Relaxed surfaces of CaNiGe2O6 (C2/c)

Miller indices refer to the conventional cell with roughly a = 10.1 Å, b = 9.0 Å, c = 5.4 Å, beta = 105.2°. A slab's termination, or an adsorbate's site, needn't be the most stable one. Unless it was free, the lattice is the bulk crystal's, which may come from another functional.

A (110) slab (8 Ca, 16 Ge, 8 Ni and 48 O atoms), relaxed in r2SCAN:
80
Lattice="5.4065 0 0 2.6854 13.2045 0 0 0 27.9355" pbc="T T F"
O 6.029 4.804 7.508
O 7.372 11.406 7.508
O 0.739 1.762 8.045
O 2.082 8.364 8.045
Ni 1.348 6.452 8.17
Ni 2.691 13.054 8.17
Ge 5.802 3.414 8.466
Ge 7.145 10.017 8.466
O 3.058 5.924 8.875
O 4.401 12.526 8.875
O 4.215 3.269 9.336
O 5.558 9.871 9.336
Ca 2.57 1.32 9.467
Ca 3.913 7.923 9.467
O 1.559 3.594 9.917
Ge 3.086 4.556 9.909
O 5.76 6.527 9.864
O 2.902 10.196 9.917
Ge 4.429 11.159 9.909
O 7.103 13.129 9.864
O 1.048 1.225 11.438
O 2.391 7.828 11.438
Ge 4.925 0.296 11.469
O 3.552 4.855 11.541
Ge 6.268 6.898 11.469
O 4.895 11.457 11.541
O 3.746 1.619 11.83
O 5.089 8.221 11.83
Ca 5.422 3.595 11.946
Ca 6.765 10.198 11.946
O 6.328 5.64 12.653
O 7.671 12.242 12.653
Ge 2.241 1.457 12.79
Ge 3.584 8.059 12.79
O 1.809 3.009 13.379
Ni 2.706 4.863 13.393
O 3.151 9.612 13.379
Ni 4.048 11.466 13.393
O 2.295 0.097 13.851
O 3.638 6.699 13.851
O 4.49 4.088 14.085
O 5.833 10.69 14.085
Ni 5.422 5.924 14.542
Ni 6.765 12.526 14.542
O 4.976 1.175 14.557
O 6.319 7.778 14.557
Ge 4.544 2.728 15.146
Ge 5.887 9.33 15.146
O 1.8 5.147 15.283
O 3.143 11.749 15.283
Ca 1.363 0.59 15.989
Ca 2.705 7.192 15.989
O 3.039 2.566 16.106
O 4.382 9.168 16.106
O 4.576 5.932 16.395
O 5.918 12.534 16.395
O 5.737 2.959 16.497
Ge 1.86 3.889 16.467
O 7.08 9.562 16.497
Ge 3.202 10.491 16.467
O 5.226 0.591 18.018
Ge 5.042 6.231 18.027
O 6.569 7.193 18.018
Ge 6.384 12.833 18.027
O 2.367 4.26 18.071
O 3.71 10.862 18.072
Ca 4.215 2.864 18.469
Ca 5.557 9.467 18.469
O 2.57 0.916 18.6
O 3.913 7.518 18.6
O 5.07 4.863 19.061
O 6.412 11.466 19.061
Ge 0.983 0.77 19.47
Ge 2.326 7.373 19.47
Ni 1.373 4.335 19.766
Ni 2.715 10.938 19.766
O 0.639 2.423 19.891
O 1.982 9.025 19.891
O 2.099 5.983 20.428
O 3.441 12.586 20.428

A (010) slab (8 Ca, 16 Ge, 8 Ni and 48 O atoms), relaxed in r2SCAN:
80
Lattice="5.4065 0 0 2.6854 9.755 0 0 0 33.0906" pbc="T T F"
O 2.414 1.445 7.52
O 2.974 8.31 7.52
Ca 4.055 0 8.027
Ge 1.756 2.164 8.896
Ge 3.633 7.591 8.896
O 1.622 3.877 9.139
O 3.767 5.878 9.139
O 5.527 1.462 9.374
Ni 5.398 4.877 9.369
O 5.268 8.293 9.374
O 2.828 1.41 10.21
O 2.561 8.345 10.21
Ni 2.694 4.877 10.644
Ge 4.421 2.045 10.691
O 4.42 3.788 10.696
O 6.375 5.967 10.696
Ge 6.375 7.71 10.691
Ca 1.352 0 11.612
O 1.817 3.588 12
O 3.571 6.167 12
O 4.921 1.292 12.148
O 5.875 8.463 12.148
Ca 5.398 4.877 12.607
Ge 2.267 2.787 13.446
Ge 3.121 6.968 13.446
Ni 4.055 0 13.509
O 2.282 1.057 13.513
O 3.106 8.698 13.513
O 3.793 3.5 14.049
O 7.002 6.255 14.049
O 1.085 3.506 14.621
O 4.304 6.249 14.621
Ni 1.352 0 15.086
O 4.984 1.046 15.099
O 5.811 8.709 15.099
Ge 4.973 2.774 15.212
Ge 5.822 6.981 15.212
Ca 2.694 4.877 16.095
O 2.212 1.342 16.403
O 3.177 8.413 16.403
O 4.537 3.535 16.689
O 6.258 6.219 16.689
Ca 4.055 0 16.996
Ge 1.776 2.104 17.88
Ge 3.612 7.651 17.88
O 1.765 3.831 17.992
Ni 5.398 4.877 18.005
O 3.624 5.924 17.992
O 5.664 1.372 18.471
O 5.131 8.383 18.471
O 2.956 1.377 19.042
O 2.432 8.378 19.042
Ge 4.482 2.091 19.646
O 4.467 3.821 19.578
Ni 2.694 4.877 19.583
O 6.328 5.934 19.578
Ge 6.313 7.664 19.646
Ca 1.352 0 20.484
O 1.829 3.585 20.943
O 3.56 6.17 20.943
O 4.932 1.29 21.091
O 5.863 8.465 21.091
Ca 5.398 4.877 21.48
Ni 4.055 0 22.447
O 2.329 1.089 22.396
Ge 2.329 2.832 22.401
Ge 3.06 6.923 22.401
O 3.06 8.666 22.396
O 3.921 3.468 22.882
O 6.874 6.287 22.882
Ni 1.352 0 23.722
O 1.222 3.416 23.717
O 4.167 6.339 23.717
O 5.127 1.001 23.953
O 5.668 8.754 23.953
Ge 4.993 2.714 24.196
Ge 5.802 7.041 24.196
Ca 2.694 4.877 25.065
O 4.335 3.433 25.572
O 6.46 6.322 25.572

A (22-1) slab (16 Ca, 32 Ge, 16 Ni and 96 O atoms), relaxed in r2SCAN with the first 68 atoms held:
160
Lattice="12.6972 0 0 -5.7755 12.1743 0 0 0 26.6531" pbc="T T F"
O 8.731 5.738 11.087
O 5.843 11.825 11.087
Ca 8.944 3.411 11.368
O -1.543 4.234 11.367
Ge 1.258 5.878 11.357
Ca 6.056 9.498 11.368
O -4.431 10.322 11.367
Ge -1.63 11.965 11.357
O 0.652 2.237 11.515
O -2.236 8.324 11.515
Ni 0.865 0.139 11.581
Ni -2.023 6.226 11.581
Ge 5.876 2.496 11.673
Ge 2.988 8.583 11.673
Ge 10.282 0.338 11.944
Ge 7.394 6.425 11.944
Ni 2.596 2.695 12.036
Ni -0.292 8.782 12.036
O 2.809 0.598 12.102
O -0.079 6.685 12.102
Ca 4.326 5.511 12.249
Ca 1.438 11.598 12.249
Ge -0.685 3.044 12.259
O 2.116 4.687 12.25
Ge -3.573 9.131 12.259
O -0.772 10.774 12.25
O 4.539 3.183 12.529
O 1.651 9.27 12.529
O 10.684 1.9 12.714
O 7.796 7.987 12.714
O 7.205 1.964 12.783
O 4.317 8.052 12.783
O 6.536 5.453 13.07
O 3.648 11.54 13.07
O 0.386 0.216 13.583
O -2.502 6.303 13.583
O -0.283 3.704 13.87
O 8.935 3.769 13.939
O -3.171 9.791 13.87
O 6.047 9.856 13.939
O 2.383 2.486 14.124
O -0.505 8.573 14.124
Ca 2.596 0.158 14.404
O 4.806 0.982 14.403
Ge 7.606 2.625 14.394
Ca -0.292 6.245 14.404
O 1.918 7.069 14.403
Ge 4.719 8.712 14.394
Ni 4.326 2.974 14.617
O 4.113 5.071 14.551
Ni 1.438 9.061 14.617
O 1.225 11.158 14.551
Ge 9.337 5.331 14.709
Ge 6.449 11.418 14.709
Ge 1.046 3.173 14.98
Ge -1.842 9.26 14.98
O 6.269 3.432 15.138
Ni 6.056 5.53 15.072
O 3.382 9.519 15.138
Ni 3.169 11.617 15.072
O 8.465 1.434 15.286
Ca 10.675 2.258 15.285
Ge 2.776 5.878 15.296
O 5.577 7.522 15.286
Ca 7.787 8.345 15.285
Ge -0.112 11.965 15.296
O 8 6.018 15.566
O 5.112 12.105 15.566
O 3.213 0.925 7.634
O 0.325 7.012 7.634
O -0.826 4.313 7.881
O 2.695 4.312 7.91
O -3.714 10.4 7.881
O -0.193 10.399 7.91
Ca 5.441 0.563 8.224
O 5.357 2.892 8.179
Ca 2.553 6.65 8.224
O 2.469 8.979 8.179
O 7.704 1.399 8.314
O 4.817 7.486 8.314
O 7.073 5.432 8.502
O 4.185 11.519 8.502
Ge -0.443 5.919 8.647
Ge -3.331 12.006 8.647
Ni 7.152 3.344 8.689
Ge 10.733 3.299 8.689
Ni 4.265 9.431 8.689
Ge 7.845 9.386 8.689
O 11.519 1.837 8.912
Ge 3.967 3.66 8.884
O 8.631 7.924 8.912
Ge 1.079 9.747 8.884
Ca 1.182 2.816 9.035
O 9.17 3.886 8.992
Ca -1.706 8.903 9.035
O 6.282 9.973 8.992
Ni 8.851 5.955 9.113
Ni 5.963 12.042 9.113
Ge 8.606 0.209 9.184
Ge 5.718 6.297 9.184
O 0.987 0.345 9.46
O -1.901 6.432 9.46
O 4.534 5.136 9.825
O 0.788 5.229 9.777
O 1.646 11.223 9.825
O -2.1 11.317 9.777
O 3.153 2.664 10.089
O 0.266 8.751 10.089
O 6.822 3.48 10.625
O 3.934 9.567 10.625
O 9.115 1 10.742
O 6.228 7.087 10.742
O 5.494 0.927 10.915
O 2.606 7.014 10.915
O 1.427 4.742 15.738
O -1.46 10.829 15.738
O -2.194 4.669 15.911
O -5.082 10.756 15.911
O 0.1 2.189 16.028
O -2.788 8.276 16.028
O 3.768 3.005 16.564
O 0.88 9.092 16.564
O 2.387 0.533 16.828
O -0.5 6.62 16.828
O 6.134 0.439 16.876
O 3.246 6.527 16.876
O 5.935 5.324 17.193
O 3.047 11.411 17.193
Ge -1.684 5.459 17.469
Ni 7.88 5.801 17.54
Ge -4.572 11.547 17.469
Ni 4.992 11.888 17.54
Ca 5.739 2.853 17.618
Ca 2.852 8.94 17.618
O 10.449 1.783 17.661
O 8.1 3.832 17.741
O 7.561 7.87 17.661
O 5.212 9.919 17.742
Ge 2.955 2.009 17.769
Ge 0.067 8.096 17.769
Ni -0.231 2.325 17.965
Ge 8.886 2.37 17.964
Ge 4.477 5.837 18.006
Ni -3.119 8.412 17.965
Ge 5.998 8.457 17.964
Ge 1.589 11.924 18.006
O 12.546 0.237 18.151
O 9.658 6.324 18.151
O -0.783 4.27 18.339
O -3.671 10.357 18.339
Ca 1.481 5.106 18.429
Ca -1.407 11.193 18.429
O 1.565 2.777 18.475
O -1.323 8.864 18.475
O 4.227 1.357 18.743
O 1.339 7.444 18.743
O 7.748 1.356 18.772
O 4.86 7.443 18.772
O 3.709 4.744 19.019
O 0.821 10.831 19.019

A (11-1) slab (12 Ca, 24 Ge, 12 Ni and 72 O atoms), relaxed in r2SCAN:
120
Lattice="10.1274 0 0 1.4527 10.3111 0 0 0 28.1705" pbc="T T F"
O 6.181 3.103 7.88
O 1.843 8.259 7.88
O 8.883 4.088 8.08
O 4.546 9.244 8.08
O 8.939 1.497 8.154
O 4.602 6.653 8.154
Ni 5.329 4.859 8.315
Ni 11.119 10.014 8.315
O 3.121 1.96 8.367
Ge 7.772 2.725 8.436
O 8.911 7.116 8.367
Ge 3.435 7.881 8.436
Ge 2.699 0.42 8.946
Ge 8.489 5.576 8.947
O 1.943 5.154 9.033
O 7.733 10.31 9.033
Ca 0.772 2.891 9.058
Ca 6.562 8.047 9.058
O 1.009 0.477 9.361
O 6.799 5.633 9.361
Ca 5.095 1.975 9.625
Ca 10.885 7.13 9.625
O 4.591 4.254 10.025
O 10.381 9.409 10.025
O 7.352 2.924 10.288
Ge 2.866 4.528 10.341
O 3.015 8.079 10.288
Ge 8.656 9.683 10.341
O 3.776 0.071 10.35
O 9.566 5.227 10.35
O 2.131 3.075 10.925
O 7.921 8.231 10.925
Ni 6.056 5.096 11.159
Ni 1.719 10.252 11.159
O 9.797 1.872 11.269
O 5.46 7.028 11.269
Ge 8.125 2.043 11.624
Ge 3.788 7.199 11.624
O 7.157 0.569 11.689
O 2.819 5.724 11.689
Ge 3.512 0.343 12.075
Ge 9.302 5.498 12.075
O 1.821 0.591 12.338
O 4.561 1.793 12.337
O 7.611 5.747 12.338
O 10.351 6.949 12.337
Ni 1.095 2.609 12.564
Ni 6.885 7.764 12.564
O 5.188 4.487 12.866
O 10.978 9.643 12.866
O 10.149 4.317 12.988
O 5.811 9.472 12.988
O 7.785 2.632 13.269
O 3.447 7.788 13.269
Ge 4.261 3.159 13.437
Ge 10.051 8.314 13.437
Ca 6.131 0.434 13.829
O 2.591 3.374 13.817
Ca 1.794 5.59 13.829
O 8.381 8.529 13.817
Ca 6.902 4.826 14.341
Ca 2.564 9.982 14.341
O 0.314 1.887 14.353
O 6.104 7.042 14.353
Ge 8.772 2.102 14.734
Ge 4.434 7.257 14.734
O 5.248 2.628 14.901
O 11.038 7.784 14.901
O 2.884 0.944 15.182
O 8.674 6.099 15.182
O 7.845 0.773 15.304
O 3.507 5.929 15.304
Ni 1.811 2.652 15.606
Ni 7.601 7.807 15.606
O 8.471 3.467 15.834
O 1.084 4.669 15.832
O 4.134 8.623 15.834
O 6.874 9.825 15.832
Ge 9.521 4.917 16.095
Ge 5.183 10.073 16.095
Ge 4.907 3.217 16.546
O 5.876 4.692 16.482
Ge 10.697 8.373 16.546
O 1.539 9.847 16.482
O 3.236 3.388 16.902
O 9.026 8.544 16.902
Ni 6.976 0.164 17.011
Ni 2.639 5.32 17.011
O 0.774 2.185 17.246
O 6.564 7.341 17.246
O 3.467 0.034 17.82
Ge 10.167 0.733 17.829
O 9.257 5.189 17.82
Ge 5.829 5.888 17.829
O 5.681 2.337 17.882
O 1.343 7.492 17.882
O 8.442 1.007 18.146
O 4.105 6.162 18.146
Ca 7.938 3.286 18.546
Ca 3.6 8.441 18.546
O 1.897 4.783 18.81
O 7.687 9.939 18.81
O 0.962 0.106 19.137
Ca 2.133 2.369 19.112
O 6.752 5.262 19.137
Ca 7.923 7.525 19.112
Ge 10.333 4.84 19.224
Ge 5.996 9.996 19.224
Ge 5.261 2.535 19.735
Ge 11.051 7.691 19.735
O 9.911 3.3 19.803
O 5.574 8.456 19.803
Ni 7.704 0.402 19.856
Ni 3.367 5.557 19.856
O 4.094 3.763 20.016
O 9.884 8.919 20.016
O 4.149 1.172 20.091
O 9.939 6.328 20.091
O 6.852 2.157 20.291
O 2.515 7.313 20.291
